Relaxed structures: P63/mmc Ti3SiC2(0001) on Ibam SiS2(100)

13 cells of Ti3SiC2(0001) on 2 of SiS2(100), with [2-750] along [01-1]; the film is strained by −0.1% and −0.8% in the plane and +0.4% along its normal. The learned potential PET-MAD placed the film on the substrate, for up to three pairs of terminations. DFT then relaxed up to 6 Å on each side of the interface, with the rest of the substrate held and the rest of the film rigid, and the same atoms of each slab alone.

The interface (52 C, 56 S, 54 Si and 78 Ti atoms), relaxed in r2SCAN+rVV10:
240
Lattice="5.5245 9.4937 0 -5.5245 9.4937 0 0 0 50.4" pbc="T T F"
S 0.016 1.127 6.968
S -2.745 8.351 6.959
S 2.779 8.351 6.959
S 0.016 10.62 6.968
Si -4.126 9.482 8.126
Si -1.364 9.481 8.127
Si 1.398 9.482 8.126
Si 4.161 9.481 8.127
S 0.018 8.331 9.273
S -2.745 10.623 9.281
S 2.78 10.623 9.281
S 0.018 17.824 9.273
S 0.009 3.622 9.823
S -2.753 5.869 9.83
S 2.771 5.869 9.83
S 0.009 13.116 9.823
Si -1.373 4.742 10.999
Si 1.39 4.743 11
Si -1.373 14.235 10.999
Si 1.39 14.236 11
S 0.009 5.869 12.169
S -2.753 13.1 12.16
S 2.772 13.1 12.16
S 0.009 15.363 12.169
S 0 1.128 12.628
S -2.762 8.365 12.628
S 2.762 8.365 12.628
S 0 10.622 12.628
Si -4.143 9.494 13.796
Si -1.381 9.494 13.796
Si 1.381 9.494 13.796
Si 4.143 9.494 13.796
S 0 8.365 14.963
S -2.762 10.622 14.963
S 2.762 10.622 14.963
S 0 17.859 14.963
S 0 3.619 15.418
S -2.762 5.875 15.418
S 2.762 5.875 15.418
S 0 13.112 15.418
Si -1.381 4.747 16.585
Si 1.381 4.747 16.585
Si -1.381 14.24 16.585
Si 1.381 14.241 16.585
S 0 5.875 17.753
S -2.762 13.112 17.753
S 2.762 13.112 17.753
S 0 15.369 17.753
S 0 1.128 18.208
S -2.762 8.365 18.208
S 2.762 8.365 18.208
S 0 10.622 18.208
Si -4.143 9.494 19.375
Si -1.381 9.494 19.375
Si 1.381 9.494 19.375
Si 4.143 9.494 19.375
S 0 8.365 20.542
S -2.762 10.622 20.542
S 2.762 10.622 20.542
S 0 17.859 20.542
S -0.124 3.941 21.034
S -0.122 13.531 21.088
S -2.87 6.256 21.539
S 2.623 6.265 21.526
Si -1.507 4.848 22.39
Si 1.254 4.861 22.382
Si -1.504 14.427 22.436
Si 1.262 14.408 22.449
S -2.866 13.042 23.288
S 2.624 13.033 23.322
S -0.974 9.124 23.686
S -4.498 9.867 23.693
S -0.127 5.691 23.767
S -0.124 15.306 23.819
S 3.458 9.286 23.975
Si -2.723 9.469 24.775
Si 5.117 9.739 25.355
Si -0.144 8.629 25.649
Si 2.197 8.741 25.591
S -0.735 2.539 25.832
S 2.351 6.468 25.889
S -3.396 7.706 25.909
S -2.476 11.247 25.973
S 0.773 11.865 25.959
Ti -1.851 9.197 27.61
Ti -0.553 4.027 27.732
Ti 2.433 4.85 27.726
Ti -2.668 6.304 27.726
Ti 0.328 7.018 27.682
Ti -4.862 8.49 27.707
Ti 1.117 9.968 27.654
Ti 4.156 10.631 27.741
Ti -0.965 12.093 27.686
Ti 1.951 12.827 27.711
Ti -0.127 15.036 27.695
Ti 3.279 7.755 27.768
Ti -4.01 11.406 27.753
C -2.229 4.569 28.733
C 0.734 5.301 28.746
C -1.414 7.495 28.758
C 1.559 8.219 28.774
C 4.531 8.962 28.84
C -3.565 9.691 28.754
C -0.576 10.425 28.759
C 2.41 11.153 28.76
C -2.707 12.595 28.781
C 0.295 13.362 28.781
C -1.817 15.504 28.795
C 1.131 16.248 28.762
C -0.17 2.39 28.865
Ti 0.284 0.677 30.105
Ti 1.139 3.605 30.093
Ti -0.978 5.797 30.073
Ti 1.984 6.521 30.094
Ti -3.109 7.992 30.072
Ti -0.147 8.72 30.063
Ti 2.822 9.445 30.089
Ti -2.264 10.895 30.067
Ti 0.702 11.63 30.083
Ti 3.671 12.365 30.089
Ti -1.413 13.81 30.079
Ti 1.566 14.556 30.084
Ti -0.56 16.744 30.094
C -2.686 6.278 31.347
C 0.284 7.011 31.346
C -1.839 9.199 31.347
C -0.564 4.093 31.356
C 2.412 4.818 31.359
C 3.26 7.739 31.358
C -4.811 8.467 31.359
C 1.131 9.93 31.35
C 4.108 10.661 31.362
C -3.964 11.39 31.362
C -0.99 12.118 31.352
C 1.982 12.851 31.353
C -0.133 15.039 31.357
Ti -0.139 2.384 32.461
Ti -2.263 4.574 32.461
Ti 0.711 5.305 32.461
Ti -1.413 7.495 32.461
Ti 1.561 8.226 32.461
Ti 4.536 8.956 32.461
Ti -3.538 9.686 32.461
Ti -0.564 10.417 32.461
Ti 2.411 11.147 32.461
Ti -2.688 12.607 32.461
Ti 0.286 13.338 32.461
Ti -1.838 15.528 32.461
Ti 1.136 16.259 32.461
Si 0.293 0.68 34.491
Si 1.143 3.601 34.491
Si -0.982 5.792 34.491
Si 1.993 6.522 34.491
Si -3.106 7.982 34.491
Si -0.132 8.713 34.491
Si 2.843 9.443 34.491
Si -2.256 10.904 34.491
Si 0.718 11.634 34.491
Si 3.693 12.364 34.491
Si -1.406 13.825 34.491
Si 1.568 14.555 34.491
Si -0.557 16.746 34.491
Ti -0.132 2.387 36.521
Ti -2.257 4.578 36.521
Ti 0.718 5.308 36.521
Ti -1.407 7.499 36.521
Ti 1.568 8.229 36.521
Ti 4.543 8.96 36.521
Ti -3.532 9.69 36.521
Ti -0.557 10.42 36.521
Ti 2.418 11.15 36.521
Ti -2.682 12.611 36.521
Ti 0.293 13.341 36.521
Ti -1.832 15.532 36.521
Ti 1.143 16.262 36.521
C -0.558 4.091 37.635
C 2.417 4.821 37.635
C -2.683 6.282 37.635
C 0.292 7.012 37.635
C 3.267 7.742 37.635
C -4.808 8.473 37.635
C -1.833 9.203 37.635
C 1.142 9.933 37.635
C 4.117 10.664 37.635
C -3.958 11.394 37.635
C -0.983 12.124 37.635
C 1.992 12.854 37.635
C -0.133 15.045 37.635
Ti 0.29 0.685 38.924
Ti 1.14 3.606 38.924
Ti -0.985 5.797 38.924
Ti 1.99 6.528 38.924
Ti -3.11 7.988 38.924
Ti -0.135 8.718 38.924
Ti 2.84 9.449 38.924
Ti -2.26 10.909 38.924
Ti 0.715 11.64 38.924
Ti 3.69 12.37 38.924
Ti -1.41 13.83 38.924
Ti 1.565 14.561 38.924
Ti -0.56 16.751 38.924
C -0.135 2.388 40.202
C -2.26 4.579 40.202
C 0.715 5.309 40.202
C -1.41 7.5 40.202
C 1.565 8.23 40.202
C 4.54 8.96 40.202
C -3.535 9.691 40.202
C -0.56 10.421 40.202
C 2.415 11.151 40.202
C -2.685 12.612 40.202
C 0.29 13.342 40.202
C -1.835 15.533 40.202
C 1.14 16.263 40.202
Ti -0.561 4.095 41.326
Ti 2.414 4.825 41.326
Ti -2.685 6.285 41.326
Ti 0.289 7.016 41.326
Ti 3.264 7.746 41.326
Ti -4.81 8.476 41.326
Ti -1.835 9.207 41.326
Ti 1.139 9.937 41.326
Ti 4.114 10.667 41.326
Ti -3.96 11.397 41.326
Ti -0.985 12.128 41.326
Ti 1.989 12.858 41.326
Ti -0.136 15.049 41.326
Si 0.282 0.689 43.454
Si 1.132 3.61 43.454
Si -0.993 5.801 43.454
Si 1.982 6.532 43.454
Si -3.118 7.992 43.454
Si -0.143 8.722 43.454
Si 2.832 9.453 43.454
Si -2.268 10.913 43.454
Si 0.707 11.644 43.454
Si 3.682 12.374 43.454
Si -1.418 13.835 43.454
Si 1.557 14.565 43.454
Si -0.568 16.756 43.454

The strained slab of P63/mmc Ti3SiC2(0001) alone (52 C, 26 Si and 78 Ti atoms), relaxed in r2SCAN+rVV10:
156
Lattice="5.5245 9.4937 0 -5.5245 9.4937 0 0 0 28.8" pbc="T T F"
Ti -0.582 4.082 6.54
Ti 2.392 4.813 6.54
Ti -2.707 6.273 6.54
Ti 0.268 7.003 6.54
Ti 3.242 7.734 6.54
Ti -4.832 8.464 6.54
Ti -1.857 9.194 6.54
Ti 1.117 9.925 6.54
Ti 4.092 10.655 6.54
Ti -3.982 11.385 6.54
Ti -1.007 12.116 6.54
Ti 1.968 12.846 6.54
Ti -0.157 15.037 6.54
C -0.156 2.376 7.582
C -2.281 4.566 7.582
C 0.694 5.297 7.582
C -1.431 7.488 7.581
C 1.544 8.218 7.582
C 4.519 8.948 7.582
C -3.556 9.679 7.582
C -0.581 10.409 7.582
C 2.394 11.139 7.582
C -2.706 12.6 7.581
C 0.269 13.33 7.581
C -1.856 15.521 7.582
C 1.119 16.251 7.581
Ti 0.269 0.671 8.912
Ti 1.118 3.592 8.912
Ti -1.007 5.783 8.912
Ti 1.968 6.514 8.912
Ti -3.131 7.974 8.912
Ti -0.157 8.704 8.912
Ti 2.818 9.435 8.912
Ti -2.281 10.896 8.912
Ti 0.693 11.626 8.912
Ti 3.668 12.356 8.912
Ti -1.431 13.816 8.912
Ti 1.543 14.547 8.912
Ti -0.581 16.738 8.912
C -0.582 4.08 10.177
C 2.393 4.81 10.177
C -2.706 6.271 10.177
C 0.268 7.001 10.177
C 3.243 7.731 10.177
C -4.831 8.461 10.177
C -1.857 9.192 10.177
C 1.118 9.922 10.177
C 4.093 10.652 10.177
C -3.981 11.383 10.177
C -1.006 12.113 10.177
C 1.968 12.843 10.177
C -0.157 15.034 10.177
Ti -0.156 2.375 11.283
Ti -2.281 4.566 11.283
Ti 0.694 5.296 11.283
Ti -1.431 7.487 11.283
Ti 1.544 8.218 11.283
Ti 4.519 8.948 11.283
Ti -3.556 9.678 11.283
Ti -0.581 10.409 11.283
Ti 2.394 11.139 11.283
Ti -2.706 12.599 11.283
Ti 0.269 13.33 11.283
Ti -1.856 15.52 11.283
Ti 1.119 16.251 11.283
Si 0.276 0.672 13.313
Si 1.126 3.593 13.313
Si -0.999 5.784 13.313
Si 1.976 6.514 13.313
Si -3.124 7.974 13.313
Si -0.149 8.705 13.313
Si 2.826 9.435 13.313
Si -2.274 10.895 13.313
Si 0.701 11.626 13.313
Si 3.676 12.356 13.313
Si -1.424 13.817 13.313
Si 1.551 14.547 13.313
Si -0.574 16.738 13.313
Ti -0.149 2.379 15.343
Ti -2.274 4.57 15.343
Ti 0.7 5.3 15.343
Ti -1.424 7.491 15.343
Ti 1.55 8.221 15.343
Ti 4.525 8.951 15.343
Ti -3.549 9.682 15.343
Ti -0.575 10.412 15.343
Ti 2.4 11.142 15.343
Ti -2.699 12.603 15.343
Ti 0.275 13.333 15.343
Ti -1.849 15.524 15.343
Ti 1.125 16.254 15.343
C -0.575 4.083 16.457
C 2.399 4.813 16.457
C -2.7 6.274 16.457
C 0.275 7.004 16.457
C 3.249 7.734 16.457
C -4.825 8.465 16.457
C -1.85 9.195 16.457
C 1.125 9.925 16.457
C 4.099 10.655 16.457
C -3.975 11.386 16.457
C -1 12.116 16.457
C 1.974 12.846 16.457
C -0.15 15.037 16.457
Ti 0.272 0.677 17.746
Ti 1.122 3.598 17.746
Ti -1.002 5.789 17.746
Ti 1.972 6.519 17.746
Ti -3.127 7.98 17.746
Ti -0.153 8.71 17.746
Ti 2.822 9.441 17.746
Ti -2.277 10.901 17.746
Ti 0.697 11.632 17.746
Ti 3.672 12.362 17.746
Ti -1.427 13.822 17.746
Ti 1.547 14.553 17.746
Ti -0.578 16.743 17.746
C -0.152 2.38 19.024
C -2.277 4.57 19.024
C 0.698 5.301 19.024
C -1.427 7.492 19.024
C 1.548 8.222 19.024
C 4.522 8.952 19.024
C -3.552 9.682 19.024
C -0.577 10.413 19.024
C 2.398 11.143 19.024
C -2.702 12.604 19.024
C 0.273 13.334 19.024
C -1.852 15.525 19.024
C 1.123 16.255 19.024
Ti -0.578 4.086 20.148
Ti 2.397 4.817 20.148
Ti -2.703 6.277 20.148
Ti 0.272 7.008 20.148
Ti 3.247 7.738 20.148
Ti -4.828 8.468 20.148
Ti -1.853 9.198 20.148
Ti 1.122 9.929 20.148
Ti 4.097 10.659 20.148
Ti -3.978 11.389 20.148
Ti -1.003 12.12 20.148
Ti 1.972 12.85 20.148
Ti -0.153 15.041 20.148
Si 0.264 0.681 22.276
Si 1.114 3.602 22.276
Si -1.011 5.793 22.276
Si 1.964 6.523 22.276
Si -3.135 7.984 22.276
Si -0.161 8.714 22.276
Si 2.814 9.445 22.276
Si -2.285 10.905 22.276
Si 0.689 11.636 22.276
Si 3.664 12.366 22.276
Si -1.436 13.826 22.276
Si 1.539 14.557 22.276
Si -0.586 16.747 22.276
